Relaxed structures from a DFT study of a neutral Bi atom on P's site in clean InP(001)-2×4 with mixed dimers

They can include metastable forms and reference structures, such as a clean host or a free molecule. Learned potentials proposed many of the starting structures, and made any amorphous part.

A slab (BiH24In82P81), relaxed in r2SCAN+rVV10 with the first 56 atoms held:
188
Lattice="16.6476 0 0 0 16.6476 0 0 0 27.5" pbc="T T F"
H 0.994 0 6
H 3.168 0 6
H 7.33 0 6
H 9.317 0 6
H 11.492 0 6
H 15.654 0 6
H 3.168 4.162 6
H 5.155 4.162 6
H 7.33 4.162 6
H 11.492 4.162 6
H 13.479 4.162 6
H 15.654 4.162 6
H 0.994 8.324 6
H 3.168 8.324 6
H 7.33 8.324 6
H 9.317 8.324 6
H 11.492 8.324 6
H 15.654 8.324 6
H 3.168 12.486 6
H 5.155 12.486 6
H 7.33 12.486 6
H 11.492 12.486 6
H 13.479 12.486 6
H 15.654 12.486 6
P 2.081 0 6.929
P 6.243 0 6.929
P 10.405 0 6.929
P 14.567 0 6.929
P 2.081 4.162 6.929
P 6.243 4.162 6.929
P 10.405 4.162 6.929
P 14.567 4.162 6.929
P 2.081 8.324 6.929
P 6.243 8.324 6.929
P 10.405 8.324 6.929
P 14.567 8.324 6.929
P 2.081 12.486 6.929
P 6.243 12.486 6.929
P 10.405 12.486 6.929
P 14.567 12.486 6.929
In 2.081 2.081 8.4
In 6.243 2.081 8.4
In 10.405 2.081 8.4
In 14.567 2.081 8.4
In 2.081 6.243 8.4
In 6.243 6.243 8.4
In 10.405 6.243 8.4
In 14.567 6.243 8.4
In 2.081 10.405 8.4
In 6.243 10.405 8.4
In 10.405 10.405 8.4
In 14.567 10.405 8.4
In 2.081 14.567 8.4
In 6.243 14.567 8.4
In 10.405 14.567 8.4
In 14.567 14.567 8.4
P 4.176 2.046 9.876
P 12.513 2.048 9.877
P 0.02 2.11 9.87
P 8.344 2.113 9.87
P 0.02 6.216 9.867
P 8.344 6.215 9.868
P 4.177 6.279 9.877
P 12.512 6.279 9.878
P 0.021 10.428 9.87
P 4.175 10.368 9.876
P 8.344 10.434 9.869
P 12.514 10.369 9.877
P 0.02 14.536 9.867
P 8.344 14.535 9.868
P 4.177 14.601 9.877
P 12.512 14.601 9.878
In 8.369 -0.001 11.309
In 4.187 4.163 11.314
In 12.552 4.164 11.315
In 0.045 8.32 11.319
In 8.369 8.324 11.314
In 4.186 12.483 11.313
In 12.553 12.483 11.314
In 0.045 16.645 11.31
In 4.234 0.001 11.394
In 12.601 0.001 11.393
In 0.095 4.166 11.362
In 8.419 4.166 11.37
In 4.234 8.324 11.396
In 12.601 8.325 11.396
In 0.095 12.482 11.361
In 8.419 12.485 11.371
P 6.322 0.003 12.83
P 10.464 0.003 12.784
P 2.14 4.169 12.847
P 6.287 4.165 12.77
P 10.5 4.165 12.816
P 14.647 4.17 12.804
P 2.111 8.314 12.831
P 6.321 8.33 12.834
P 10.465 8.33 12.789
P 2.139 12.485 12.847
P 6.285 12.479 12.769
P 10.502 12.48 12.815
P 14.648 12.485 12.804
P 2.108 16.641 12.822
P 14.675 8.315 12.874
P 14.677 16.643 12.866
In 2.092 2.079 14.299
In 6.318 2.105 14.267
In 10.461 2.078 14.267
In 14.687 2.106 14.299
In 2.1 6.24 14.334
In 6.296 6.226 14.265
In 14.68 6.216 14.333
In 10.484 6.254 14.266
In 2.101 10.399 14.308
In 6.319 10.427 14.28
In 10.46 10.401 14.28
In 14.679 10.425 14.308
In 6.294 14.543 14.257
In 14.686 14.541 14.318
In 2.093 14.565 14.318
In 10.485 14.571 14.257
P 4.208 2.1 15.701
P 8.39 2.118 15.741
P 12.572 2.099 15.701
P 4.213 6.223 15.746
P 8.39 6.246 15.7
P 12.567 6.224 15.746
P 4.212 10.419 15.721
P 12.568 10.418 15.722
P 4.205 14.548 15.725
P 8.39 14.534 15.688
P 12.575 14.55 15.725
P 8.39 10.44 15.757
P 0.066 2.092 15.865
P 0.067 6.22 15.902
P 0.066 10.411 15.865
P 0.066 14.558 15.892
In 4.191 0.014 17.133
In 12.602 0.014 17.135
In 8.387 16.623 17.124
In 4.234 4.137 17.219
In 12.536 4.138 17.218
In 8.394 4.211 17.22
In 4.216 8.334 17.163
In 8.388 8.321 17.176
In 12.578 8.334 17.165
In 4.24 12.478 17.216
In 12.529 12.479 17.214
In 8.393 12.521 17.252
In 0.063 0.016 17.375
In 0.07 4.137 17.422
In 0.064 8.331 17.369
In 0.07 12.472 17.396
P 10.491 16.575 18.543
P 6.301 8.277 18.615
P 10.483 8.277 18.607
P 6.293 16.574 18.552
P 6.334 4.195 18.706
P 10.445 4.196 18.713
P 6.321 12.523 18.72
P 10.458 12.524 18.727
P 2.204 0.061 18.834
P 14.58 0.06 18.844
P 2.196 8.36 18.837
P 14.589 8.359 18.848
P 2.215 4.097 18.887
P 14.564 4.096 18.877
P 2.201 12.448 18.87
P 14.578 12.447 18.86
In 3.244 6.245 19.839
In 13.538 6.241 19.839
In 3.236 14.591 19.832
In 13.544 14.586 19.832
In 6.478 2.006 20.032
In 10.302 2.002 20.031
In 3.462 2.056 20.014
In 13.319 2.059 20.015
In 3.391 10.392 19.971
In 13.391 10.394 19.971
In 6.339 10.362 20.126
In 10.443 10.358 20.125
In 6.061 6.252 20.303
In 10.721 6.258 20.302
In 6.051 14.594 20.297
In 10.73 14.6 20.295
In 8.389 15.765 21.346
In 8.39 7.298 21.494
P 8.39 1.654 21.697
Bi 8.391 10.145 22.192

A slab (BiH24In82P81), relaxed in r2SCAN+rVV10 with the first 56 atoms held:
188
Lattice="16.6476 0 0 0 16.6476 0 0 0 27.5" pbc="T T F"
H 0.994 0 6
H 3.168 0 6
H 7.33 0 6
H 9.317 0 6
H 11.492 0 6
H 15.654 0 6
H 3.168 4.162 6
H 5.155 4.162 6
H 7.33 4.162 6
H 11.492 4.162 6
H 13.479 4.162 6
H 15.654 4.162 6
H 0.994 8.324 6
H 3.168 8.324 6
H 7.33 8.324 6
H 9.317 8.324 6
H 11.492 8.324 6
H 15.654 8.324 6
H 3.168 12.486 6
H 5.155 12.486 6
H 7.33 12.486 6
H 11.492 12.486 6
H 13.479 12.486 6
H 15.654 12.486 6
P 2.081 0 6.929
P 6.243 0 6.929
P 10.405 0 6.929
P 14.567 0 6.929
P 2.081 4.162 6.929
P 6.243 4.162 6.929
P 10.405 4.162 6.929
P 14.567 4.162 6.929
P 2.081 8.324 6.929
P 6.243 8.324 6.929
P 10.405 8.324 6.929
P 14.567 8.324 6.929
P 2.081 12.486 6.929
P 6.243 12.486 6.929
P 10.405 12.486 6.929
P 14.567 12.486 6.929
In 2.081 2.081 8.4
In 6.243 2.081 8.4
In 10.405 2.081 8.4
In 14.567 2.081 8.4
In 2.081 6.243 8.4
In 6.243 6.243 8.4
In 10.405 6.243 8.4
In 14.567 6.243 8.4
In 2.081 10.405 8.4
In 6.243 10.405 8.4
In 10.405 10.405 8.4
In 14.567 10.405 8.4
In 2.081 14.567 8.4
In 6.243 14.567 8.4
In 10.405 14.567 8.4
In 14.567 14.567 8.4
P 4.175 2.042 9.876
P 12.514 2.042 9.874
P 0.019 2.097 9.867
P 8.343 2.111 9.871
P 0.02 6.216 9.866
P 8.344 6.214 9.869
P 4.177 6.279 9.878
P 12.513 6.28 9.879
P 0.021 10.43 9.869
P 4.175 10.369 9.877
P 8.344 10.436 9.871
P 12.515 10.37 9.876
P 0.021 14.543 9.866
P 8.343 14.539 9.87
P 4.177 14.603 9.879
P 12.513 14.608 9.878
In 8.365 0 11.318
In 0.086 4.155 11.348
In 4.186 4.159 11.312
In 12.561 4.157 11.305
In 0.047 8.322 11.317
In 8.373 8.324 11.313
In 4.185 12.485 11.314
In 12.564 12.49 11.306
In 0.047 16.643 11.326
In 4.23 0.001 11.401
In 12.598 0.004 11.402
In 8.413 4.164 11.371
In 4.227 8.325 11.397
In 12.608 8.327 11.396
In 0.096 12.49 11.354
In 8.415 12.489 11.372
P 6.317 0.004 12.84
P 10.46 0.012 12.797
P 2.128 4.145 12.828
P 10.508 4.146 12.797
P 6.282 4.164 12.773
P 14.649 4.167 12.802
P 2.107 8.314 12.837
P 6.32 8.33 12.83
P 10.469 8.332 12.788
P 2.136 12.493 12.844
P 6.282 12.48 12.774
P 10.51 12.498 12.798
P 14.655 12.494 12.801
P 2.111 16.638 12.843
P 14.68 8.319 12.876
P 14.673 16.64 12.877
In 10.511 6.231 14.234
In 2.093 2.082 14.318
In 6.31 2.108 14.278
In 10.448 2.086 14.287
In 14.683 2.108 14.305
In 2.072 6.212 14.305
In 6.283 6.233 14.263
In 14.692 6.214 14.331
In 2.087 10.412 14.305
In 6.316 10.42 14.277
In 10.483 10.421 14.254
In 14.706 10.436 14.304
In 6.283 14.543 14.267
In 14.683 14.538 14.333
In 2.096 14.558 14.34
In 10.49 14.574 14.261
P 4.209 2.115 15.726
P 12.567 2.103 15.71
P 4.177 6.192 15.713
P 8.411 6.205 15.653
P 12.58 6.228 15.737
P 4.203 10.431 15.716
P 12.588 10.437 15.701
P 8.409 10.482 15.725
P 8.389 14.545 15.685
P 12.57 14.543 15.744
P 8.373 2.139 15.765
P 4.207 14.529 15.755
P 0.058 2.096 15.876
P 0.068 6.228 15.913
P 0.074 10.406 15.891
P 0.062 14.552 15.907
In 8.568 8.321 17.034
In 4.18 0.015 17.14
In 12.597 0.017 17.143
In 4.007 8.318 17.085
In 12.679 8.354 17.133
In 8.385 16.631 17.129
In 12.535 4.149 17.219
In 12.532 12.466 17.233
In 4.233 4.154 17.259
In 8.361 4.231 17.263
In 4.23 12.455 17.262
In 8.397 12.545 17.258
In 0.059 0.016 17.382
In 0.067 4.144 17.432
In 0.068 8.326 17.415
In 0.077 12.471 17.428
P 10.584 8.287 18.536
P 6.286 16.568 18.547
P 10.486 16.578 18.55
P 10.437 4.195 18.714
Bi 6.31 8.072 18.721
P 10.447 12.524 18.75
P 2.196 0.069 18.841
P 6.316 4.222 18.796
P 6.336 12.592 18.756
P 14.575 0.06 18.853
P 2.209 4.103 18.901
P 14.551 4.112 18.89
P 2.183 8.389 18.907
P 14.598 8.372 18.887
P 2.207 12.418 18.906
P 14.566 12.427 18.885
In 3.208 14.587 19.826
In 13.544 14.579 19.833
In 3.218 6.248 19.908
In 13.508 6.256 19.852
In 6.494 1.988 20.016
In 10.307 2.004 20.045
In 3.46 2.06 20.038
In 13.316 2.065 20.013
In 13.334 10.387 20.029
In 10.326 10.327 20.072
In 3.463 10.405 20.145
In 10.669 6.288 20.246
In 6.548 10.497 20.185
In 10.731 14.612 20.316
In 6.014 14.653 20.339
In 5.938 5.94 20.819
In 8.327 7.435 21.361
In 8.386 15.776 21.364
P 8.391 1.665 21.704
P 8.465 9.983 21.802

A slab (BiH24In82P81), relaxed in r2SCAN+rVV10 with the first 56 atoms held:
188
Lattice="16.6476 0 0 0 16.6476 0 0 0 27.5" pbc="T T F"
H 0.994 0 6
H 3.168 0 6
H 7.33 0 6
H 9.317 0 6
H 11.492 0 6
H 15.654 0 6
H 3.168 4.162 6
H 5.155 4.162 6
H 7.33 4.162 6
H 11.492 4.162 6
H 13.479 4.162 6
H 15.654 4.162 6
H 0.994 8.324 6
H 3.168 8.324 6
H 7.33 8.324 6
H 9.317 8.324 6
H 11.492 8.324 6
H 15.654 8.324 6
H 3.168 12.486 6
H 5.155 12.486 6
H 7.33 12.486 6
H 11.492 12.486 6
H 13.479 12.486 6
H 15.654 12.486 6
P 2.081 0 6.929
P 6.243 0 6.929
P 10.405 0 6.929
P 14.567 0 6.929
P 2.081 4.162 6.929
P 6.243 4.162 6.929
P 10.405 4.162 6.929
P 14.567 4.162 6.929
P 2.081 8.324 6.929
P 6.243 8.324 6.929
P 10.405 8.324 6.929
P 14.567 8.324 6.929
P 2.081 12.486 6.929
P 6.243 12.486 6.929
P 10.405 12.486 6.929
P 14.567 12.486 6.929
In 2.081 2.081 8.4
In 6.243 2.081 8.4
In 10.405 2.081 8.4
In 14.567 2.081 8.4
In 2.081 6.243 8.4
In 6.243 6.243 8.4
In 10.405 6.243 8.4
In 14.567 6.243 8.4
In 2.081 10.405 8.4
In 6.243 10.405 8.4
In 10.405 10.405 8.4
In 14.567 10.405 8.4
In 2.081 14.567 8.4
In 6.243 14.567 8.4
In 10.405 14.567 8.4
In 14.567 14.567 8.4
P 4.175 2.047 9.876
P 12.514 2.046 9.876
P 0.021 2.108 9.869
P 8.344 2.112 9.87
P 0.02 6.213 9.866
P 8.344 6.212 9.869
P 4.177 6.278 9.878
P 12.512 6.276 9.878
P 0.02 10.432 9.868
P 4.175 10.368 9.876
P 8.343 10.434 9.871
P 12.515 10.372 9.874
P 0.021 14.538 9.866
P 8.344 14.537 9.87
P 4.177 14.604 9.879
P 12.513 14.599 9.878
In 8.366 0.001 11.313
In 4.179 4.161 11.316
In 12.556 4.159 11.315
In 0.042 8.321 11.31
In 8.364 8.321 11.313
In 4.185 12.485 11.313
In 12.55 12.483 11.316
In 0.047 16.645 11.313
In 4.231 0.004 11.397
In 12.612 0 11.39
In 0.096 4.163 11.363
In 8.418 4.163 11.373
In 4.233 8.324 11.396
In 12.61 8.327 11.387
In 0.1 12.487 11.361
In 8.417 12.487 11.372
P 6.318 0.013 12.836
P 6.282 4.159 12.77
P 10.503 4.157 12.815
P 14.65 4.163 12.807
P 2.104 8.322 12.821
P 6.318 8.321 12.838
P 10.472 8.338 12.771
P 6.283 12.484 12.771
P 10.498 12.476 12.819
P 14.649 12.49 12.797
P 2.106 16.641 12.828
P 10.473 16.645 12.774
P 14.682 -0.001 12.873
P 2.136 4.169 12.854
P 14.678 8.308 12.872
P 2.142 12.491 12.852
In 10.503 6.263 14.238
In 2.084 2.078 14.308
In 6.308 2.113 14.283
In 10.474 2.064 14.262
In 14.694 2.107 14.315
In 6.276 6.213 14.27
In 14.685 6.208 14.335
In 2.084 6.255 14.326
In 2.098 10.4 14.308
In 6.313 10.426 14.272
In 10.45 10.393 14.281
In 14.686 10.427 14.291
In 14.694 14.54 14.32
In 2.103 14.568 14.332
In 6.284 14.551 14.258
In 10.494 14.573 14.254
P 4.195 2.105 15.717
P 8.401 2.086 15.734
P 12.575 2.097 15.716
P 4.185 6.233 15.743
P 8.406 6.24 15.659
P 12.57 6.203 15.744
P 4.212 10.419 15.719
P 12.574 10.408 15.698
P 12.582 14.547 15.726
P 4.212 14.563 15.749
P 8.391 14.557 15.673
P 8.376 10.42 15.759
P 0.067 2.104 15.892
P 0.062 6.222 15.915
P 0.061 10.416 15.86
P 0.07 14.551 15.898
In 12.606 0.008 17.144
In 12.601 8.325 17.137
In 4.188 0.033 17.17
In 4.122 4.148 17.226
In 12.569 4.131 17.245
In 8.536 4.196 17.152
In 4.193 8.339 17.168
In 8.357 8.283 17.168
In 4.233 12.473 17.217
In 8.399 12.535 17.207
In 12.556 12.461 17.194
In 8.393 16.615 17.162
In 0.083 0.008 17.38
In 0.049 8.343 17.372
In 0.092 12.465 17.409
In 0.058 4.153 17.461
P 10.484 8.263 18.543
P 6.274 8.268 18.641
P 6.293 16.53 18.592
P 10.503 16.555 18.566
P 10.465 12.522 18.676
P 6.34 12.564 18.695
P 14.592 0.053 18.845
P 10.491 4.155 18.76
P 2.183 8.424 18.83
P 2.204 0.074 18.853
P 14.562 4.112 18.925
P 14.568 8.361 18.856
P 2.223 12.429 18.887
P 14.583 12.418 18.858
P 2.174 4.092 18.951
Bi 6.381 4.395 18.977
In 3.23 14.591 19.827
In 13.574 14.566 19.813
In 3.111 6.291 19.874
In 13.495 6.257 19.87
In 13.337 2.046 20.03
In 3.477 10.399 20.046
In 6.536 10.405 20.011
In 10.353 10.355 20.024
In 13.34 10.388 19.989
In 10.337 1.949 20.102
In 6.574 1.842 20.192
In 3.466 2.041 20.157
In 10.648 6.289 20.269
In 6.042 14.571 20.34
In 10.773 14.55 20.286
In 5.798 6.673 20.753
In 8.386 7.57 21.44
In 8.443 15.625 21.4
P 8.442 10.113 21.696
P 8.492 1.493 21.83

A slab (BiH24In82P81), relaxed in r2SCAN+rVV10 with the first 56 atoms held:
188
Lattice="16.6476 0 0 0 16.6476 0 0 0 27.5" pbc="T T F"
H 0.994 0 6
H 3.168 0 6
H 7.33 0 6
H 9.317 0 6
H 11.492 0 6
H 15.654 0 6
H 3.168 4.162 6
H 5.155 4.162 6
H 7.33 4.162 6
H 11.492 4.162 6
H 13.479 4.162 6
H 15.654 4.162 6
H 0.994 8.324 6
H 3.168 8.324 6
H 7.33 8.324 6
H 9.317 8.324 6
H 11.492 8.324 6
H 15.654 8.324 6
H 3.168 12.486 6
H 5.155 12.486 6
H 7.33 12.486 6
H 11.492 12.486 6
H 13.479 12.486 6
H 15.654 12.486 6
P 2.081 0 6.929
P 6.243 0 6.929
P 10.405 0 6.929
P 14.567 0 6.929
P 2.081 4.162 6.929
P 6.243 4.162 6.929
P 10.405 4.162 6.929
P 14.567 4.162 6.929
P 2.081 8.324 6.929
P 6.243 8.324 6.929
P 10.405 8.324 6.929
P 14.567 8.324 6.929
P 2.081 12.486 6.929
P 6.243 12.486 6.929
P 10.405 12.486 6.929
P 14.567 12.486 6.929
In 2.081 2.081 8.4
In 6.243 2.081 8.4
In 10.405 2.081 8.4
In 14.567 2.081 8.4
In 2.081 6.243 8.4
In 6.243 6.243 8.4
In 10.405 6.243 8.4
In 14.567 6.243 8.4
In 2.081 10.405 8.4
In 6.243 10.405 8.4
In 10.405 10.405 8.4
In 14.567 10.405 8.4
In 2.081 14.567 8.4
In 6.243 14.567 8.4
In 10.405 14.567 8.4
In 14.567 14.567 8.4
P 4.175 2.047 9.877
P 12.514 2.042 9.874
P 0.023 2.106 9.872
P 8.343 2.116 9.871
P 0.021 6.216 9.868
P 8.343 6.216 9.868
P 4.177 6.279 9.877
P 12.511 6.279 9.876
P 0.021 10.427 9.871
P 4.174 10.368 9.876
P 8.343 10.433 9.87
P 12.513 10.368 9.875
P 0.022 14.538 9.868
P 8.343 14.534 9.868
P 4.177 14.602 9.878
P 12.512 14.606 9.875
In 8.376 0 11.306
In 4.186 4.163 11.315
In 12.546 4.159 11.305
In 0.045 8.319 11.322
In 8.359 8.322 11.316
In 4.185 12.484 11.313
In 12.547 12.487 11.304
In 0.055 16.644 11.32
In 4.237 0.002 11.395
In 12.616 0.001 11.395
In 0.102 4.165 11.362
In 8.407 4.169 11.374
In 4.231 8.325 11.397
In 12.598 8.324 11.394
In 0.1 12.484 11.361
In 8.409 12.484 11.372
P 6.33 0.007 12.824
P 10.476 0.005 12.778
P 6.277 4.178 12.781
P 10.496 4.161 12.807
P 14.643 4.152 12.786
P 2.11 8.313 12.836
P 6.313 8.329 12.84
P 10.459 8.329 12.784
P 6.279 12.471 12.777
P 10.497 12.481 12.806
P 14.642 12.502 12.787
P 2.118 16.638 12.836
P 2.144 4.175 12.855
P 14.671 8.314 12.873
P 2.143 12.484 12.852
P 14.688 16.638 12.878
In 6.302 14.546 14.246
In 10.507 14.573 14.246
In 2.11 2.084 14.306
In 6.333 2.108 14.263
In 10.476 2.077 14.263
In 14.699 2.106 14.306
In 2.112 6.246 14.348
In 6.259 6.237 14.29
In 10.469 6.249 14.254
In 14.662 6.195 14.306
In 2.109 10.398 14.314
In 6.294 10.419 14.297
In 10.442 10.402 14.269
In 14.659 10.444 14.279
In 14.701 14.534 14.332
In 2.11 14.559 14.333
P 4.231 2.112 15.703
P 8.407 2.119 15.735
P 12.582 2.098 15.707
P 8.375 6.234 15.692
P 12.555 6.209 15.725
P 12.553 10.425 15.7
P 4.229 14.543 15.734
P 12.585 14.541 15.734
P 8.407 14.551 15.663
P 4.195 6.265 15.807
P 0.045 10.443 15.833
P 4.198 10.391 15.761
P 8.378 10.435 15.756
P 0.081 2.095 15.871
P 0.045 6.189 15.874
P 0.083 14.54 15.912
In 4.214 0.021 17.125
In 12.614 0.011 17.138
In 12.521 8.329 17.12
In 8.407 16.626 17.118
In 4.268 4.146 17.233
In 12.54 4.139 17.222
In 8.419 4.206 17.221
In 8.344 8.305 17.163
In 4.267 12.467 17.225
In 8.42 12.542 17.214
In 12.539 12.464 17.219
In 16.542 8.331 17.251
In 4.127 8.355 17.304
In 0.075 0.013 17.373
In 0.091 4.135 17.441
In 0.089 12.456 17.437
P 6.316 16.577 18.545
P 10.505 16.573 18.546
P 10.451 8.241 18.568
P 6.281 8.263 18.644
P 6.378 4.201 18.72
P 10.458 4.206 18.734
P 6.378 12.538 18.718
P 10.458 12.527 18.729
P 2.222 0.07 18.824
P 14.595 0.056 18.846
P 14.497 8.381 18.8
P 2.255 4.032 18.893
P 14.577 4.094 18.879
P 14.576 12.423 18.88
P 2.255 12.477 18.897
Bi 1.918 8.451 19.311
In 13.55 6.243 19.814
In 3.267 14.625 19.81
In 13.56 14.579 19.828
In 3.504 2.018 20.013
In 6.509 2.004 20.035
In 10.318 2.002 20.035
In 13.333 2.055 20.018
In 3.325 6.061 20.011
In 13.324 10.393 19.997
In 10.352 10.328 20.053
In 6.596 10.369 20.077
In 3.633 10.662 20.222
In 10.762 6.272 20.329
In 6.071 14.608 20.303
In 10.749 14.603 20.306
In 6.137 6.237 20.358
In 8.453 7.456 21.387
In 8.411 15.768 21.356
P 8.414 1.654 21.707
P 8.475 9.994 21.755

A slab (BiH24In82P81), relaxed in r2SCAN+rVV10 with the first 56 atoms held:
188
Lattice="16.6476 0 0 0 16.6476 0 0 0 27.5" pbc="T T F"
H 0.994 0 6
H 3.168 0 6
H 7.33 0 6
H 9.317 0 6
H 11.492 0 6
H 15.654 0 6
H 3.168 4.162 6
H 5.155 4.162 6
H 7.33 4.162 6
H 11.492 4.162 6
H 13.479 4.162 6
H 15.654 4.162 6
H 0.994 8.324 6
H 3.168 8.324 6
H 7.33 8.324 6
H 9.317 8.324 6
H 11.492 8.324 6
H 15.654 8.324 6
H 3.168 12.486 6
H 5.155 12.486 6
H 7.33 12.486 6
H 11.492 12.486 6
H 13.479 12.486 6
H 15.654 12.486 6
P 2.081 0 6.929
P 6.243 0 6.929
P 10.405 0 6.929
P 14.567 0 6.929
P 2.081 4.162 6.929
P 6.243 4.162 6.929
P 10.405 4.162 6.929
P 14.567 4.162 6.929
P 2.081 8.324 6.929
P 6.243 8.324 6.929
P 10.405 8.324 6.929
P 14.567 8.324 6.929
P 2.081 12.486 6.929
P 6.243 12.486 6.929
P 10.405 12.486 6.929
P 14.567 12.486 6.929
In 2.081 2.081 8.4
In 6.243 2.081 8.4
In 10.405 2.081 8.4
In 14.567 2.081 8.4
In 2.081 6.243 8.4
In 6.243 6.243 8.4
In 10.405 6.243 8.4
In 14.567 6.243 8.4
In 2.081 10.405 8.4
In 6.243 10.405 8.4
In 10.405 10.405 8.4
In 14.567 10.405 8.4
In 2.081 14.567 8.4
In 6.243 14.567 8.4
In 10.405 14.567 8.4
In 14.567 14.567 8.4
P 4.175 2.046 9.876
P 12.513 2.047 9.875
P 0.021 2.107 9.871
P 8.343 2.113 9.87
P 0.021 6.214 9.868
P 8.343 6.212 9.868
P 4.177 6.279 9.877
P 12.511 6.279 9.876
P 0.023 10.427 9.872
P 4.175 10.366 9.877
P 8.343 10.43 9.871
P 12.514 10.372 9.874
P 0.022 14.541 9.868
P 8.344 14.542 9.869
P 4.177 14.605 9.878
P 12.512 14.6 9.875
In 0.052 0 11.321
In 8.36 0.004 11.315
In 4.183 4.161 11.314
In 12.549 4.162 11.31
In 0.052 8.316 11.322
In 8.358 8.317 11.317
In 4.189 12.484 11.31
In 12.567 12.485 11.312
In 4.234 0.003 11.398
In 12.596 -0.001 11.387
In 0.095 4.163 11.363
In 8.408 4.164 11.374
In 4.233 8.322 11.4
In 12.595 8.327 11.389
In 0.104 12.486 11.359
In 8.427 12.488 11.362
P 2.116 -0.002 12.84
P 6.316 0.02 12.843
P 10.461 0.009 12.782
P 6.276 4.161 12.777
P 10.496 4.161 12.809
P 14.643 4.168 12.799
P 2.115 8.304 12.842
P 6.314 8.311 12.846
P 10.459 8.328 12.783
P 2.146 12.491 12.849
P 6.294 12.482 12.756
P 10.512 12.483 12.803
P 14.66 12.491 12.804
P 2.139 4.168 12.851
P 14.67 8.326 12.86
P 14.67 16.63 12.86
In 6.302 14.545 14.244
In 10.508 14.572 14.245
In 2.109 2.088 14.318
In 6.296 2.118 14.3
In 10.445 2.081 14.27
In 14.659 2.094 14.281
In 6.261 6.208 14.292
In 10.471 6.248 14.255
In 14.661 6.227 14.309
In 2.108 10.401 14.304
In 6.332 10.428 14.26
In 10.474 10.404 14.263
In 14.698 10.43 14.303
In 14.703 14.539 14.33
In 2.111 14.565 14.333
In 2.11 6.229 14.352
P 12.553 2.102 15.703
P 8.378 6.215 15.694
P 12.554 6.221 15.729
P 4.229 10.422 15.699
P 8.405 10.447 15.734
P 12.582 10.423 15.704
P 4.231 14.543 15.733
P 8.407 14.547 15.662
P 12.587 14.544 15.731
P 0.043 2.067 15.835
P 4.2 2.138 15.764
P 8.382 2.134 15.758
P 4.196 6.177 15.808
P 0.043 6.255 15.879
P 0.08 10.411 15.869
P 0.084 14.557 15.91
In 4.223 0.014 17.136
In 12.61 0.014 17.133
In 4.219 8.341 17.141
In 8.408 8.31 17.122
In 12.606 8.336 17.136
In 8.414 16.624 17.113
In 12.448 4.147 17.217
In 4.263 12.462 17.213
In 8.413 12.539 17.215
In 12.551 12.466 17.215
In 16.545 4.143 17.311
In 8.359 4.214 17.266
In 0.082 0.021 17.39
In 4.184 4.129 17.389
In 0.08 8.341 17.395
In 0.088 12.463 17.413
P 10.506 16.577 18.547
P 6.327 8.269 18.557
P 10.502 8.255 18.554
P 6.334 16.583 18.552
P 6.362 12.54 18.71
P 10.463 12.535 18.712
P 2.244 0.004 18.842
P 14.593 0.056 18.847
P 14.475 4.095 18.841
P 6.335 4.206 18.809
P 10.404 4.212 18.764
P 14.589 8.377 18.847
P 2.239 8.457 18.836
P 2.235 12.413 18.876
P 14.584 12.419 18.872
Bi 1.938 4.032 19.359
In 13.539 6.26 19.821
In 3.268 14.538 19.814
In 13.57 14.57 19.821
In 13.318 2.043 20.002
In 3.316 6.462 19.991
In 10.331 10.343 20.031
In 3.508 10.42 20.018
In 6.519 10.351 20.035
In 13.339 10.385 20.011
In 6.591 1.987 20.075
In 10.343 1.995 20.06
In 3.629 1.769 20.21
In 6.124 6.327 20.348
In 10.749 6.292 20.332
In 6.075 14.608 20.302
In 10.763 14.599 20.297
In 8.448 7.499 21.385
In 8.428 15.736 21.367
P 8.429 10.032 21.711
P 8.466 1.62 21.751
